Relaxed structures from a DFT study of the Si adatom on Si/Ti-terminated C54 TiSi2(100)

They can include metastable forms and reference structures, such as a clean host or a free molecule. Learned potentials proposed many of the starting structures, and made any amorphous part.

The clean face (16 Si and 8 Ti atoms), relaxed in r2SCAN with the first 9 atoms held:
24
Lattice="5.9228 0 0 0.208 5.9191 0 0 0 23" pbc="T T F"
Si 2.033 0.962 6.5
Ti 0.104 2.96 6.5
Si 4.098 4.957 6.5
Ti 0 0 7.695
Si 3.994 1.998 7.695
Si 2.137 3.921 7.695
Ti 2.961 0 8.889
Si 1.033 1.998 8.889
Si 5.098 3.921 8.889
Si 5.01 0.978 10.063
Ti 3.065 2.96 10.07
Si 1.121 4.941 10.063
Si 2.034 0.934 11.278
Ti 0.104 2.96 11.318
Si 4.097 4.985 11.278
Ti 0 0 12.517
Si 3.945 2.01 12.451
Si 2.186 3.909 12.451
Ti 2.961 0 13.674
Si 1.143 1.947 13.707
Si 4.987 3.973 13.707
Si 4.941 1.325 14.648
Si 1.19 4.595 14.648
Ti 3.065 2.96 14.838

A slab (64 Si and 32 Ti atoms), relaxed in r2SCAN with the first 36 atoms held:
96
Lattice="11.8455 0 0 0.4161 11.8382 0 0 0 23" pbc="T T F"
Si 2.033 0.962 6.5
Si 7.956 0.962 6.5
Ti 0.104 2.96 6.5
Ti 6.027 2.96 6.5
Si 4.098 4.957 6.5
Si 10.021 4.957 6.5
Si 2.241 6.881 6.5
Si 8.164 6.881 6.5
Ti 0.312 8.879 6.5
Ti 6.235 8.879 6.5
Si 4.306 10.876 6.5
Si 10.229 10.876 6.5
Ti 0 0 7.695
Ti 5.923 0 7.695
Si 3.994 1.998 7.695
Si 9.917 1.998 7.695
Si 2.137 3.921 7.695
Si 8.06 3.921 7.695
Ti 0.208 5.919 7.695
Ti 6.131 5.919 7.695
Si 4.202 7.917 7.695
Si 10.125 7.917 7.695
Si 2.345 9.84 7.695
Si 8.268 9.84 7.695
Ti 2.961 0 8.889
Ti 8.884 0 8.889
Si 1.033 1.998 8.889
Si 6.955 1.998 8.889
Si 5.098 3.921 8.889
Si 11.021 3.921 8.889
Ti 3.169 5.919 8.889
Ti 9.092 5.919 8.889
Si 1.241 7.917 8.889
Si 7.163 7.917 8.889
Si 5.306 9.84 8.889
Si 11.229 9.84 8.889
Si 5.011 0.978 10.062
Si 10.934 0.978 10.062
Ti 3.065 2.96 10.069
Ti 8.988 2.96 10.069
Si 1.119 4.941 10.062
Si 7.042 4.941 10.062
Si 5.219 6.897 10.062
Si 11.142 6.897 10.062
Ti 3.273 8.879 10.069
Ti 9.196 8.879 10.069
Si 1.327 10.86 10.062
Si 7.25 10.86 10.062
Si 2.034 0.934 11.277
Si 7.956 0.934 11.277
Ti 0.104 2.96 11.317
Ti 6.027 2.96 11.317
Si 4.097 4.985 11.277
Si 10.02 4.985 11.277
Si 2.242 6.853 11.277
Si 8.164 6.853 11.277
Ti 0.312 8.879 11.317
Ti 6.235 8.879 11.317
Si 4.305 10.904 11.277
Si 10.228 10.904 11.277
Ti 0 0 12.518
Ti 5.923 0 12.518
Si 3.943 2.008 12.45
Si 9.866 2.008 12.45
Si 2.187 3.911 12.45
Si 8.11 3.911 12.45
Ti 0.208 5.919 12.518
Ti 6.131 5.919 12.518
Si 4.151 7.927 12.45
Si 10.074 7.927 12.45
Si 2.396 9.83 12.45
Si 8.318 9.83 12.45
Ti 2.961 0 13.674
Ti 8.884 0 13.674
Si 1.144 1.949 13.703
Si 7.066 1.949 13.703
Si 4.987 3.97 13.703
Si 10.91 3.97 13.703
Ti 3.169 5.919 13.674
Ti 9.092 5.919 13.674
Si 1.352 7.868 13.703
Si 7.274 7.868 13.703
Si 5.195 9.889 13.703
Si 11.118 9.889 13.703
Si 4.941 1.327 14.648
Si 10.864 1.327 14.648
Si 1.19 4.592 14.648
Si 7.113 4.592 14.648
Si 5.149 7.246 14.648
Si 11.072 7.246 14.648
Si 1.398 10.511 14.648
Si 7.321 10.511 14.648
Ti 3.065 2.96 14.837
Ti 8.988 2.96 14.837
Ti 3.273 8.879 14.837
Ti 9.196 8.879 14.837

A slab (65 Si and 32 Ti atoms), relaxed in r2SCAN with the first 36 atoms held:
97
Lattice="11.8455 0 0 0.4161 11.8382 0 0 0 23" pbc="T T F"
Si 2.033 0.962 6.5
Si 7.956 0.962 6.5
Ti 0.104 2.96 6.5
Ti 6.027 2.96 6.5
Si 4.098 4.957 6.5
Si 10.021 4.957 6.5
Si 2.241 6.881 6.5
Si 8.164 6.881 6.5
Ti 0.312 8.879 6.5
Ti 6.235 8.879 6.5
Si 4.306 10.876 6.5
Si 10.229 10.876 6.5
Ti 0 0 7.695
Ti 5.923 0 7.695
Si 3.994 1.998 7.695
Si 9.917 1.998 7.695
Si 2.137 3.921 7.695
Si 8.06 3.921 7.695
Ti 0.208 5.919 7.695
Ti 6.131 5.919 7.695
Si 4.202 7.917 7.695
Si 10.125 7.917 7.695
Si 2.345 9.84 7.695
Si 8.268 9.84 7.695
Ti 2.961 0 8.889
Ti 8.884 0 8.889
Si 1.033 1.998 8.889
Si 6.955 1.998 8.889
Si 5.098 3.921 8.889
Si 11.021 3.921 8.889
Ti 3.169 5.919 8.889
Ti 9.092 5.919 8.889
Si 1.241 7.917 8.889
Si 7.163 7.917 8.889
Si 5.306 9.84 8.889
Si 11.229 9.84 8.889
Si 5.211 6.906 10.044
Si 7.258 10.851 10.044
Si 5.007 0.966 10.05
Si 10.934 0.982 10.08
Ti 3.069 2.941 10.079
Ti 8.985 2.979 10.079
Si 1.12 4.937 10.08
Si 7.047 4.953 10.05
Si 11.141 6.896 10.081
Ti 3.267 8.87 10.073
Ti 9.202 8.887 10.073
Si 1.328 10.862 10.081
Si 7.96 0.927 11.247
Si 4.094 4.992 11.247
Si 2.038 0.935 11.301
Ti 6.027 2.959 11.265
Si 10.015 4.984 11.301
Si 2.241 6.854 11.295
Si 8.159 6.87 11.275
Ti 6.235 8.879 11.3
Si 4.31 10.888 11.275
Si 10.229 10.903 11.295
Ti 0.104 2.959 11.373
Ti 0.312 8.879 11.36
Si 9.802 2.045 12.416
Si 2.25 3.874 12.416
Ti 6.121 5.941 12.428
Si 10.015 7.957 12.429
Si 2.455 9.8 12.428
Ti 6.349 11.817 12.428
Si 4.041 1.962 12.486
Si 8.013 3.957 12.486
Si 4.213 7.895 12.483
Si 8.257 9.863 12.483
Ti 11.845 0.02 12.572
Ti 0.209 5.899 12.573
Si 6.977 1.869 13.633
Si 5.077 4.048 13.632
Ti 2.963 -0.001 13.681
Ti 8.893 0.019 13.654
Ti 3.163 5.9 13.654
Ti 9.09 5.92 13.682
Si 7.185 7.825 13.699
Si 5.286 9.933 13.7
Si 1.214 1.932 13.811
Si 10.841 3.988 13.812
Si 1.391 7.836 13.771
Si 11.079 9.919 13.769
Si 10.761 1.542 14.593
Si 1.294 4.379 14.594
Si 11 7.418 14.595
Si 1.47 10.338 14.593
Ti 3.43 8.773 14.828
Ti 9.04 8.984 14.828
Si 5.091 0.727 14.927
Ti 3.325 2.858 14.856
Ti 8.729 3.062 14.855
Si 6.961 5.191 14.927
Si 5.277 6.871 14.875
Si 7.194 10.889 14.874
Si 6.026 2.959 15.625

A slab (65 Si and 32 Ti atoms), relaxed in r2SCAN with the first 36 atoms held:
97
Lattice="11.8455 0 0 0.4161 11.8382 0 0 0 23" pbc="T T F"
Si 2.033 0.962 6.5
Si 7.956 0.962 6.5
Ti 0.104 2.96 6.5
Ti 6.027 2.96 6.5
Si 4.098 4.957 6.5
Si 10.021 4.957 6.5
Si 2.241 6.881 6.5
Si 8.164 6.881 6.5
Ti 0.312 8.879 6.5
Ti 6.235 8.879 6.5
Si 4.306 10.876 6.5
Si 10.229 10.876 6.5
Ti 0 0 7.695
Ti 5.923 0 7.695
Si 3.994 1.998 7.695
Si 9.917 1.998 7.695
Si 2.137 3.921 7.695
Si 8.06 3.921 7.695
Ti 0.208 5.919 7.695
Ti 6.131 5.919 7.695
Si 4.202 7.917 7.695
Si 10.125 7.917 7.695
Si 2.345 9.84 7.695
Si 8.268 9.84 7.695
Ti 2.961 0 8.889
Ti 8.884 0 8.889
Si 1.033 1.998 8.889
Si 6.955 1.998 8.889
Si 5.098 3.921 8.889
Si 11.021 3.921 8.889
Ti 3.169 5.919 8.889
Ti 9.092 5.919 8.889
Si 1.241 7.917 8.889
Si 7.163 7.917 8.889
Si 5.306 9.84 8.889
Si 11.229 9.84 8.889
Si 5.009 0.961 10.053
Si 10.937 0.982 10.063
Ti 3.073 2.955 10.062
Ti 8.981 2.964 10.062
Si 1.117 4.937 10.063
Si 7.045 4.958 10.053
Si 5.218 6.908 10.063
Si 11.143 6.887 10.061
Ti 3.276 8.888 10.069
Ti 9.193 8.87 10.069
Si 7.251 10.849 10.063
Si 1.326 10.87 10.062
Ti 6.027 2.959 11.232
Si 2.038 0.944 11.274
Si 7.931 0.939 11.281
Si 4.123 4.979 11.281
Si 10.015 4.976 11.274
Si 2.242 6.849 11.277
Si 8.132 6.85 11.298
Ti 0.312 8.879 11.312
Ti 6.235 8.878 11.344
Si 4.338 10.906 11.299
Si 10.227 10.909 11.277
Ti 0.104 2.96 11.367
Si 3.999 1.977 12.434
Si 9.769 2.014 12.393
Si 2.284 3.905 12.394
Si 8.055 3.942 12.433
Si 10.069 7.917 12.426
Si 2.401 9.841 12.425
Ti 0.003 0.022 12.525
Ti 12.05 5.896 12.526
Si 4.148 7.959 12.477
Si 8.32 9.799 12.478
Ti 5.953 0.052 12.564
Ti 6.101 5.866 12.564
Ti 2.906 0.009 13.661
Ti 9.147 5.909 13.661
Ti 3.118 5.956 13.672
Si 1.344 7.896 13.682
Si 11.124 9.861 13.682
Ti 9.351 11.802 13.672
Si 1.218 1.965 13.772
Si 10.835 3.955 13.773
Si 7.291 7.703 13.795
Si 5.179 10.056 13.799
Si 6.026 2.96 13.857
Si 10.826 1.484 14.535
Si 1.227 4.436 14.536
Si 11.083 7.266 14.614
Si 1.386 10.491 14.614
Ti 8.718 2.868 14.695
Ti 3.334 3.052 14.696
Si 5.134 7.279 14.692
Si 7.336 10.48 14.694
Ti 9.196 8.835 14.822
Ti 3.273 8.921 14.822
Si 4.804 0.972 14.929
Si 7.249 4.948 14.931
Si 7.069 1.016 15.079
Si 4.984 4.904 15.077

A slab (65 Si and 32 Ti atoms), relaxed in r2SCAN with the first 36 atoms held:
97
Lattice="11.8455 0 0 0.4161 11.8382 0 0 0 23" pbc="T T F"
Si 2.033 0.962 6.5
Si 7.956 0.962 6.5
Ti 0.104 2.96 6.5
Ti 6.027 2.96 6.5
Si 4.098 4.957 6.5
Si 10.021 4.957 6.5
Si 2.241 6.881 6.5
Si 8.164 6.881 6.5
Ti 0.312 8.879 6.5
Ti 6.235 8.879 6.5
Si 4.306 10.876 6.5
Si 10.229 10.876 6.5
Ti 0 0 7.695
Ti 5.923 0 7.695
Si 3.994 1.998 7.695
Si 9.917 1.998 7.695
Si 2.137 3.921 7.695
Si 8.06 3.921 7.695
Ti 0.208 5.919 7.695
Ti 6.131 5.919 7.695
Si 4.202 7.917 7.695
Si 10.125 7.917 7.695
Si 2.345 9.84 7.695
Si 8.268 9.84 7.695
Ti 2.961 0 8.889
Ti 8.884 0 8.889
Si 1.033 1.998 8.889
Si 6.955 1.998 8.889
Si 5.098 3.921 8.889
Si 11.021 3.921 8.889
Ti 3.169 5.919 8.889
Ti 9.092 5.919 8.889
Si 1.241 7.917 8.889
Si 7.163 7.917 8.889
Si 5.306 9.84 8.889
Si 11.229 9.84 8.889
Si 5.014 0.954 10.043
Si 10.934 0.98 10.07
Ti 3.066 2.946 10.066
Ti 8.992 2.973 10.069
Si 1.121 4.949 10.075
Si 7.041 4.948 10.059
Si 5.219 6.904 10.059
Si 11.139 6.899 10.077
Ti 3.273 8.868 10.077
Ti 9.193 8.886 10.077
Si 1.329 10.85 10.071
Si 7.255 10.859 10.055
Si 2.02 0.938 11.272
Si 7.966 0.943 11.269
Ti 6.051 2.931 11.268
Ti 0.112 2.965 11.348
Si 4.12 4.985 11.252
Si 10.014 4.992 11.282
Si 2.258 6.849 11.309
Si 8.139 6.866 11.286
Ti 6.227 8.877 11.325
Si 4.306 10.884 11.284
Si 10.215 10.903 11.293
Ti 0.313 8.872 11.351
Ti 5.931 0.006 12.428
Si 3.993 1.912 12.422
Si 9.855 2.021 12.43
Si 2.259 3.894 12.393
Si 10.007 7.971 12.428
Ti 0.002 0.022 12.542
Si 8.084 3.916 12.466
Ti 6.123 5.927 12.518
Ti 12.04 5.931 12.542
Si 4.186 7.93 12.52
Si 2.414 9.819 12.456
Si 8.245 9.873 12.493
Si 5.072 3.814 13.437
Ti 2.962 0.001 13.68
Ti 8.873 0.025 13.663
Si 6.971 1.944 13.734
Si 10.858 3.986 13.712
Ti 3.193 5.87 13.678
Ti 9.091 5.937 13.678
Si 5.276 9.975 13.726
Si 1.21 1.922 13.8
Si 1.396 7.838 13.776
Si 7.213 7.817 13.755
Si 11.08 9.943 13.755
Si 1.222 4.426 14.535
Si 10.837 1.404 14.614
Si 11.001 7.438 14.589
Si 1.413 10.478 14.628
Ti 8.922 2.97 14.83
Si 7.103 4.724 14.773
Si 5.143 7.128 14.818
Ti 3.343 8.917 14.84
Ti 9.048 9.028 14.831
Si 5.099 0.928 14.869
Ti 3.246 2.958 14.852
Si 7.148 10.95 14.888
Si 4.861 4.857 15.582

A slab (65 Si and 32 Ti atoms), relaxed in r2SCAN with the first 36 atoms held:
97
Lattice="11.8455 0 0 0.4161 11.8382 0 0 0 23" pbc="T T F"
Si 2.033 0.962 6.5
Si 7.956 0.962 6.5
Ti 0.104 2.96 6.5
Ti 6.027 2.96 6.5
Si 4.098 4.957 6.5
Si 10.021 4.957 6.5
Si 2.241 6.881 6.5
Si 8.164 6.881 6.5
Ti 0.312 8.879 6.5
Ti 6.235 8.879 6.5
Si 4.306 10.876 6.5
Si 10.229 10.876 6.5
Ti 0 0 7.695
Ti 5.923 0 7.695
Si 3.994 1.998 7.695
Si 9.917 1.998 7.695
Si 2.137 3.921 7.695
Si 8.06 3.921 7.695
Ti 0.208 5.919 7.695
Ti 6.131 5.919 7.695
Si 4.202 7.917 7.695
Si 10.125 7.917 7.695
Si 2.345 9.84 7.695
Si 8.268 9.84 7.695
Ti 2.961 0 8.889
Ti 8.884 0 8.889
Si 1.033 1.998 8.889
Si 6.955 1.998 8.889
Si 5.098 3.921 8.889
Si 11.021 3.921 8.889
Ti 3.169 5.919 8.889
Ti 9.092 5.919 8.889
Si 1.241 7.917 8.889
Si 7.163 7.917 8.889
Si 5.306 9.84 8.889
Si 11.229 9.84 8.889
Si 5.012 0.971 10.074
Si 10.925 0.979 10.052
Ti 3.066 2.964 10.063
Ti 8.988 2.952 10.076
Si 1.126 4.944 10.063
Si 7.041 4.945 10.076
Si 5.216 6.904 10.082
Si 11.142 6.889 10.061
Ti 3.271 8.899 10.072
Ti 9.197 8.858 10.074
Si 1.329 10.871 10.051
Si 7.253 10.859 10.081
Si 2.026 0.948 11.272
Si 7.967 0.935 11.293
Ti 6.035 2.95 11.338
Ti 11.941 2.959 11.315
Si 4.096 4.977 11.266
Si 10.033 4.975 11.288
Si 8.163 6.848 11.302
Si 2.245 6.88 11.271
Ti 12.149 8.89 11.283
Si 4.312 10.895 11.289
Si 10.223 10.89 11.269
Ti 6.233 8.876 11.371
Ti 11.824 0.018 12.423
Si 3.918 2.011 12.412
Si 8.162 3.891 12.428
Si 8.398 9.771 12.424
Si 9.922 1.979 12.504
Si 2.127 3.904 12.475
Ti 0.236 5.914 12.458
Si 10.149 7.876 12.488
Si 4.13 7.967 12.458
Si 2.306 9.88 12.473
Ti 5.925 0.006 12.553
Ti 6.114 5.927 12.576
Ti 3.214 5.883 13.592
Si 1.085 1.854 13.734
Si 4.971 3.922 13.691
Si 10.974 4.052 13.728
Ti 9.067 5.917 13.686
Si 1.25 7.88 13.678
Si 5.142 9.886 13.727
Si 11.24 9.928 13.709
Ti 3.395 11.837 13.658
Ti 9.285 11.811 13.677
Si 7.089 1.927 13.766
Si 7.243 7.827 13.852
Si 4.854 1.47 14.626
Si 7.165 4.413 14.602
Si 7.373 10.292 14.565
Si 4.95 7.314 14.727
Ti 9.131 2.86 14.827
Ti 2.916 3.078 14.822
Si 11.254 6.79 14.842
Ti 9.365 8.749 14.814
Si 10.984 0.992 14.883
Si 1.151 5.076 14.948
Ti 3.071 9.071 14.888
Si 1.22 11.101 14.868
Si 2.846 6.796 15.914

A slab (65 Si and 32 Ti atoms), relaxed in r2SCAN with the first 36 atoms held:
97
Lattice="11.8455 0 0 0.4161 11.8382 0 0 0 23" pbc="T T F"
Si 2.033 0.962 6.5
Si 7.956 0.962 6.5
Ti 0.104 2.96 6.5
Ti 6.027 2.96 6.5
Si 4.098 4.957 6.5
Si 10.021 4.957 6.5
Si 2.241 6.881 6.5
Si 8.164 6.881 6.5
Ti 0.312 8.879 6.5
Ti 6.235 8.879 6.5
Si 4.306 10.876 6.5
Si 10.229 10.876 6.5
Ti 0 0 7.695
Ti 5.923 0 7.695
Si 3.994 1.998 7.695
Si 9.917 1.998 7.695
Si 2.137 3.921 7.695
Si 8.06 3.921 7.695
Ti 0.208 5.919 7.695
Ti 6.131 5.919 7.695
Si 4.202 7.917 7.695
Si 10.125 7.917 7.695
Si 2.345 9.84 7.695
Si 8.268 9.84 7.695
Ti 2.961 0 8.889
Ti 8.884 0 8.889
Si 1.033 1.998 8.889
Si 6.955 1.998 8.889
Si 5.098 3.921 8.889
Si 11.021 3.921 8.889
Ti 3.169 5.919 8.889
Ti 9.092 5.919 8.889
Si 1.241 7.917 8.889
Si 7.163 7.917 8.889
Si 5.306 9.84 8.889
Si 11.229 9.84 8.889
Si 5.016 0.959 10.048
Si 10.935 0.984 10.059
Ti 3.065 2.954 10.059
Ti 8.988 2.962 10.069
Si 1.122 4.947 10.068
Si 7.038 4.95 10.061
Si 5.22 6.908 10.063
Si 11.141 6.894 10.068
Ti 3.275 8.875 10.079
Ti 9.197 8.877 10.076
Si 1.33 10.848 10.062
Si 7.253 10.854 10.061
Si 2.007 0.938 11.26
Si 7.961 0.931 11.268
Ti 6.042 2.935 11.276
Ti 0.108 2.959 11.328
Si 4.112 4.99 11.253
Si 10.01 4.986 11.272
Si 2.262 6.852 11.301
Si 8.151 6.856 11.294
Ti 0.315 8.873 11.331
Ti 6.23 8.876 11.342
Si 4.305 10.898 11.281
Si 10.235 10.909 11.282
Si 3.946 1.946 12.388
Si 9.858 2.013 12.428
Si 2.215 3.918 12.415
Si 8.345 9.819 12.442
Ti 0.002 0.026 12.538
Si 8.084 3.915 12.454
Ti 6.12 5.938 12.532
Ti 12.046 5.918 12.504
Si 4.183 7.927 12.52
Si 10.062 7.93 12.457
Si 2.404 9.825 12.452
Ti 6.348 11.837 12.498
Si 5.07 3.801 13.464
Ti 2.939 0.019 13.681
Ti 8.861 0.015 13.672
Si 7.026 1.973 13.712
Si 10.879 3.976 13.684
Ti 3.202 5.878 13.675
Ti 9.079 5.915 13.679
Si 11.095 9.919 13.713
Si 5.148 9.956 13.691
Si 1.181 1.98 13.759
Si 1.377 7.815 13.754
Si 7.216 7.796 13.843
Si 4.932 1.305 14.645
Si 10.837 1.386 14.617
Si 1.17 4.581 14.594
Si 11.069 7.239 14.634
Si 7.293 10.44 14.592
Si 1.394 10.484 14.625
Ti 8.954 2.984 14.83
Si 7.097 4.7 14.79
Ti 9.194 8.87 14.835
Ti 3.147 3.075 14.852
Si 5.124 7.144 14.856
Ti 3.288 8.893 14.855
Si 4.859 4.884 15.604

A slab (65 Si and 32 Ti atoms), relaxed in r2SCAN with the first 36 atoms held:
97
Lattice="11.8455 0 0 0.4161 11.8382 0 0 0 23" pbc="T T F"
Si 2.033 0.962 6.5
Si 7.956 0.962 6.5
Ti 0.104 2.96 6.5
Ti 6.027 2.96 6.5
Si 4.098 4.957 6.5
Si 10.021 4.957 6.5
Si 2.241 6.881 6.5
Si 8.164 6.881 6.5
Ti 0.312 8.879 6.5
Ti 6.235 8.879 6.5
Si 4.306 10.876 6.5
Si 10.229 10.876 6.5
Ti 0 0 7.695
Ti 5.923 0 7.695
Si 3.994 1.998 7.695
Si 9.917 1.998 7.695
Si 2.137 3.921 7.695
Si 8.06 3.921 7.695
Ti 0.208 5.919 7.695
Ti 6.131 5.919 7.695
Si 4.202 7.917 7.695
Si 10.125 7.917 7.695
Si 2.345 9.84 7.695
Si 8.268 9.84 7.695
Ti 2.961 0 8.889
Ti 8.884 0 8.889
Si 1.033 1.998 8.889
Si 6.955 1.998 8.889
Si 5.098 3.921 8.889
Si 11.021 3.921 8.889
Ti 3.169 5.919 8.889
Ti 9.092 5.919 8.889
Si 1.241 7.917 8.889
Si 7.163 7.917 8.889
Si 5.306 9.84 8.889
Si 11.229 9.84 8.889
Si 5.011 0.972 10.052
Si 10.931 0.985 10.07
Ti 3.057 2.947 10.076
Ti 8.983 2.958 10.084
Si 1.113 4.93 10.053
Si 7.038 4.95 10.068
Si 5.226 6.9 10.059
Si 11.145 6.891 10.058
Ti 3.282 8.89 10.069
Ti 9.206 8.883 10.072
Si 1.33 10.861 10.065
Si 7.258 10.855 10.063
Si 4.08 4.995 11.235
Si 2.246 6.864 11.215
Si 2.001 0.944 11.286
Si 7.926 0.924 11.29
Ti 6.021 2.951 11.304
Si 9.989 4.987 11.3
Si 8.157 6.87 11.271
Ti 6.244 8.888 11.331
Ti 12.153 8.889 11.311
Si 4.335 10.897 11.291
Si 10.261 10.914 11.283
Ti 11.944 2.958 11.364
Si 3.946 1.94 12.383
Si 9.777 2.039 12.414
Ti 0.229 5.901 12.442
Si 4.195 7.902 12.441
Si 2.438 9.805 12.392
Si 8.353 9.837 12.432
Si 2.141 3.927 12.488
Si 8.057 3.932 12.475
Ti 6.113 5.933 12.532
Si 10.124 7.897 12.479
Ti 0.026 0.016 12.571
Ti 6.327 11.811 12.592
Si 5.007 3.873 13.515
Ti 3.109 5.951 13.513
Si 7.27 7.964 13.621
Ti 8.886 0.012 13.7
Ti 8.986 5.965 13.676
Si 1.232 7.85 13.677
Si 11.124 9.898 13.706
Ti 3.385 11.812 13.699
Si 1.276 1.978 13.775
Si 7.017 1.966 13.761
Si 5.179 9.815 13.768
Si 10.883 4.17 13.855
Si 10.871 1.555 14.495
Si 1.504 10.234 14.584
Si 7.379 10.359 14.644
Si 4.83 1.46 14.662
Ti 8.926 3.046 14.835
Si 7.029 4.731 14.831
Si 11.163 6.778 14.824
Ti 3.357 8.446 14.848
Ti 9.292 8.746 14.82
Si 1.069 4.979 14.87
Ti 3.066 3.306 14.99
Si 4.868 5.403 15.332
Si 2.783 6.028 16.195

A slab (65 Si and 32 Ti atoms), relaxed in r2SCAN with the first 36 atoms held:
97
Lattice="11.8455 0 0 0.4161 11.8382 0 0 0 23" pbc="T T F"
Si 2.033 0.962 6.5
Si 7.956 0.962 6.5
Ti 0.104 2.96 6.5
Ti 6.027 2.96 6.5
Si 4.098 4.957 6.5
Si 10.021 4.957 6.5
Si 2.241 6.881 6.5
Si 8.164 6.881 6.5
Ti 0.312 8.879 6.5
Ti 6.235 8.879 6.5
Si 4.306 10.876 6.5
Si 10.229 10.876 6.5
Ti 0 0 7.695
Ti 5.923 0 7.695
Si 3.994 1.998 7.695
Si 9.917 1.998 7.695
Si 2.137 3.921 7.695
Si 8.06 3.921 7.695
Ti 0.208 5.919 7.695
Ti 6.131 5.919 7.695
Si 4.202 7.917 7.695
Si 10.125 7.917 7.695
Si 2.345 9.84 7.695
Si 8.268 9.84 7.695
Ti 2.961 0 8.889
Ti 8.884 0 8.889
Si 1.033 1.998 8.889
Si 6.955 1.998 8.889
Si 5.098 3.921 8.889
Si 11.021 3.921 8.889
Ti 3.169 5.919 8.889
Ti 9.092 5.919 8.889
Si 1.241 7.917 8.889
Si 7.163 7.917 8.889
Si 5.306 9.84 8.889
Si 11.229 9.84 8.889
Si 1.324 10.869 10.042
Si 5.008 0.986 10.063
Si 10.93 0.993 10.057
Ti 3.064 2.959 10.077
Ti 8.983 2.967 10.077
Si 1.12 4.937 10.068
Si 7.043 4.946 10.066
Si 5.218 6.893 10.064
Si 11.144 6.884 10.066
Ti 3.28 8.877 10.069
Ti 9.197 8.879 10.071
Si 7.251 10.855 10.06
Si 2.008 0.934 11.276
Si 7.948 0.941 11.275
Ti 6.022 2.966 11.334
Ti 11.947 2.961 11.345
Si 4.075 4.978 11.308
Si 10.029 4.971 11.289
Si 2.236 6.855 11.255
Si 8.18 6.861 11.294
Ti 6.23 8.879 11.337
Ti 12.152 8.9 11.286
Si 4.334 10.887 11.259
Si 10.248 10.913 11.264
Si 3.865 2.013 12.409
Si 9.828 2.032 12.427
Ti 6.134 5.92 12.44
Si 10.096 7.919 12.448
Si 8.4 9.82 12.386
Si 2.398 9.896 12.375
Ti 11.835 0 12.534
Si 2.166 3.916 12.504
Si 8.048 3.95 12.505
Ti 0.217 5.904 12.531
Si 4.203 7.884 12.479
Ti 6.337 11.815 12.508
Si 1.3 8.028 13.478
Si 1.171 1.906 13.717
Si 7.151 1.888 13.659
Ti 9.17 5.91 13.669
Ti 3.11 5.957 13.671
Si 11.165 9.85 13.746
Si 5.087 9.884 13.708
Ti 3.378 11.834 13.685
Ti 9.338 11.817 13.673
Si 10.962 3.996 13.795
Si 5.061 4.255 14.012
Si 7.218 7.604 13.962
Si 4.982 1.479 14.487
Si 7.296 10.305 14.461
Si 10.821 1.481 14.606
Si 1.468 10.441 14.646
Ti 3.076 2.99 14.816
Ti 8.904 3.085 14.838
Si 1.195 4.672 14.822
Si 11.113 7.176 14.788
Ti 9.207 8.819 14.802
Si 7.086 5.089 14.918
Si 5.214 6.756 14.898
Ti 3.263 8.657 14.874
Si 1.473 6.918 15.62

A slab (65 Si and 32 Ti atoms), relaxed in r2SCAN with the first 36 atoms held:
97
Lattice="11.8455 0 0 0.4161 11.8382 0 0 0 23" pbc="T T F"
Si 2.033 0.962 6.5
Si 7.956 0.962 6.5
Ti 0.104 2.96 6.5
Ti 6.027 2.96 6.5
Si 4.098 4.957 6.5
Si 10.021 4.957 6.5
Si 2.241 6.881 6.5
Si 8.164 6.881 6.5
Ti 0.312 8.879 6.5
Ti 6.235 8.879 6.5
Si 4.306 10.876 6.5
Si 10.229 10.876 6.5
Ti 0 0 7.695
Ti 5.923 0 7.695
Si 3.994 1.998 7.695
Si 9.917 1.998 7.695
Si 2.137 3.921 7.695
Si 8.06 3.921 7.695
Ti 0.208 5.919 7.695
Ti 6.131 5.919 7.695
Si 4.202 7.917 7.695
Si 10.125 7.917 7.695
Si 2.345 9.84 7.695
Si 8.268 9.84 7.695
Ti 2.961 0 8.889
Ti 8.884 0 8.889
Si 1.033 1.998 8.889
Si 6.955 1.998 8.889
Si 5.098 3.921 8.889
Si 11.021 3.921 8.889
Ti 3.169 5.919 8.889
Ti 9.092 5.919 8.889
Si 1.241 7.917 8.889
Si 7.163 7.917 8.889
Si 5.306 9.84 8.889
Si 11.229 9.84 8.889
Si 5.008 0.971 10.068
Si 10.929 0.982 10.07
Ti 3.058 2.944 10.074
Ti 8.982 2.955 10.077
Si 1.116 4.933 10.054
Si 7.04 4.95 10.063
Si 5.223 6.905 10.054
Si 11.144 6.888 10.063
Ti 3.28 8.894 10.073
Ti 9.202 8.883 10.077
Si 1.331 10.867 10.068
Si 7.256 10.856 10.07
Si 4.082 4.979 11.233
Si 2.257 6.86 11.233
Si 2.005 0.948 11.299
Si 7.927 0.929 11.291
Ti 6.019 2.954 11.31
Si 10.003 4.973 11.284
Si 8.181 6.865 11.284
Ti 0.32 8.884 11.309
Ti 6.246 8.885 11.35
Si 4.334 10.89 11.298
Si 10.258 10.909 11.291
Ti 11.939 2.954 11.35
Si 3.926 2.006 12.405
Si 9.792 2.043 12.426
Ti 0.222 5.909 12.446
Ti 6.117 5.929 12.446
Si 2.412 9.833 12.404
Si 8.392 9.796 12.426
Si 2.119 3.934 12.476
Si 8.046 3.951 12.472
Si 4.22 7.904 12.475
Si 10.138 7.888 12.472
Ti 0.013 0.021 12.579
Ti 6.326 11.817 12.579
Ti 3.169 5.92 13.53
Ti 2.962 0 13.7
Ti 8.885 0 13.706
Si 7.05 1.959 13.707
Si 5.055 3.973 13.654
Ti 9.091 5.92 13.662
Si 1.284 7.867 13.653
Si 11.135 9.877 13.706
Si 1.223 1.995 13.768
Si 10.967 4.052 13.788
Si 7.217 7.789 13.786
Si 5.117 9.842 13.767
Si 4.841 1.531 14.614
Si 10.825 1.554 14.56
Si 1.499 10.306 14.615
Si 7.36 10.287 14.561
Ti 8.89 3.132 14.823
Si 6.948 4.957 14.848
Si 11.235 6.88 14.846
Ti 9.294 8.707 14.822
Ti 3.021 3.33 14.948
Si 1.066 5.127 14.922
Si 5.274 6.711 14.923
Ti 3.319 8.507 14.947
Si 3.169 5.918 16.087
